Relaxed structures: monolayer Bi2Se3 on ZrTe2

The learned potential PET-MAD placed the sheet on the contact. DFT then relaxed the sheet and the contact's outer planes.

The sheet on a slab of the contact (Bi24Se36Te52Zr26), relaxed in r2SCAN+rVV10:
138
Lattice="0 14.3049 0 -12.3884 -7.1525 0 0 0 34.9426" pbc="T T F"
Te -11.753 -4.952 7.115
Te -8.894 -2.201 7.115
Te -2.224 -0.55 7.115
Te -6.035 0.55 7.115
Te -9.847 1.651 7.115
Te -3.176 3.301 7.115
Te -6.988 4.402 7.115
Te -10.8 5.502 7.115
Te -0.318 6.052 7.115
Te -4.13 7.152 7.115
Te -7.941 8.253 7.115
Te -1.271 9.903 7.115
Te -5.082 11.004 7.115
Zr -7.306 -3.851 8.899
Zr -11.118 -2.751 8.899
Zr -4.447 -1.1 8.899
Zr -8.259 0 8.899
Zr -12.071 1.1 8.899
Zr -1.588 1.651 8.899
Zr -5.4 2.751 8.899
Zr -9.212 3.851 8.899
Zr -2.541 5.502 8.899
Zr -6.353 6.602 8.899
Zr -10.165 7.703 8.899
Zr -3.494 9.353 8.899
Zr -0.635 12.104 8.899
Te -9.53 -4.402 10.676
Te -6.671 -1.651 10.676
Te -10.482 -0.55 10.676
Te 0 0 10.676
Te -3.812 1.1 10.676
Te -7.624 2.201 10.676
Te -11.435 3.301 10.676
Te -0.953 3.851 10.676
Te -4.765 4.952 10.676
Te -8.577 6.052 10.676
Te -1.906 7.703 10.676
Te -5.718 8.803 10.676
Te -2.859 11.554 10.676
Te -11.755 -4.949 13.9
Te -8.892 -2.198 13.913
Te -2.227 -0.566 13.899
Te -6.046 0.531 13.896
Te -9.838 1.65 13.903
Te -3.176 3.284 13.872
Te -7 4.407 13.872
Te -10.805 5.515 13.898
Te -0.292 6.05 13.891
Te -4.116 7.161 13.868
Te -7.95 8.276 13.891
Te -1.248 9.905 13.896
Te -5.08 11.004 13.9
Zr -5.413 2.749 15.645
Zr -2.533 5.489 15.637
Zr -6.348 6.617 15.638
Zr -7.298 -3.846 15.69
Zr -11.116 -2.758 15.691
Zr -4.449 -1.112 15.685
Zr -8.26 0.001 15.697
Zr -12.053 1.097 15.682
Zr -1.601 1.635 15.668
Zr -9.214 3.869 15.669
Zr -10.17 7.715 15.681
Zr -3.471 9.349 15.663
Zr -0.63 12.103 15.684
Te -3.837 1.103 17.442
Te -7.629 2.225 17.448
Te -0.971 3.833 17.439
Te -4.766 4.955 17.391
Te -8.56 6.077 17.437
Te -1.893 7.676 17.431
Te -5.689 8.799 17.435
Te -9.521 -4.4 17.478
Te -6.668 -1.647 17.484
Te -10.483 -0.559 17.482
Te -0.007 0.003 17.471
Te -11.425 3.305 17.47
Te -2.85 11.542 17.467
Se -10.846 -5.829 20.868
Se -8.787 -2.255 20.864
Se -4.668 -2.259 20.87
Se -10.844 1.321 20.87
Se -6.689 1.299 20.892
Se -2.559 1.34 20.889
Se -8.776 4.859 20.891
Se -4.647 4.895 20.94
Se -0.518 4.936 20.899
Se -6.753 8.455 20.903
Se -2.623 8.491 20.901
Se -0.529 12.049 20.855
Bi -8.798 -4.639 22.44
Bi -10.84 -1.051 22.438
Bi -6.716 -1.074 22.435
Bi -2.583 -1.065 22.427
Bi -8.78 2.498 22.447
Bi -0.512 2.521 22.447
Bi -10.854 6.083 22.427
Bi -0.526 9.676 22.433
Bi -4.639 2.501 22.473
Bi -6.733 6.079 22.477
Bi -2.586 6.106 22.48
Bi -4.671 9.672 22.455
Se -6.734 -3.45 24.409
Se -10.847 -3.435 24.406
Se -8.775 0.121 24.413
Se -4.648 0.115 24.388
Se -0.522 0.13 24.359
Se -10.846 3.701 24.366
Se -6.715 3.689 24.392
Se -2.578 3.711 24.389
Se -8.798 7.279 24.384
Se -4.666 7.285 24.392
Se -0.516 7.296 24.391
Se -2.595 10.86 24.366
Bi -10.85 -5.825 26.328
Bi -8.785 -2.254 26.336
Bi -4.661 -2.26 26.33
Bi -10.841 1.319 26.33
Bi -6.716 1.31 26.335
Bi -2.587 1.319 26.329
Bi -8.784 4.893 26.331
Bi -4.654 4.896 26.339
Bi -0.517 4.905 26.335
Bi -6.729 8.476 26.336
Bi -2.591 8.476 26.332
Bi -0.525 12.049 26.321
Se -8.795 -4.65 27.895
Se -10.852 -1.051 27.896
Se -6.709 -1.068 27.896
Se -2.581 -1.066 27.878
Se -8.777 2.512 27.889
Se -4.639 2.51 27.888
Se -0.525 2.516 27.885
Se -10.854 6.083 27.878
Se -6.725 6.078 27.888
Se -2.594 6.1 27.888
Se -4.66 9.661 27.887
Se -0.529 9.676 27.88

The sheet on a slab of the contact (Bi2Se3Te4Zr2), relaxed in r2SCAN+rVV10:
11
Lattice="4.1295 0 0 -2.0647 3.5762 0 0 0 34.2377" pbc="T T F"
Te 0 2.384 7.085
Zr 2.065 1.192 8.792
Te 0 0 10.497
Te 0.005 2.392 13.707
Zr 2.071 1.201 15.411
Te 0.005 0.008 17.117
Se 0.01 2.401 20.214
Bi 0.01 0.017 21.777
Se 2.075 1.209 23.715
Bi 0.011 2.401 25.659
Se 0.011 0.017 27.215
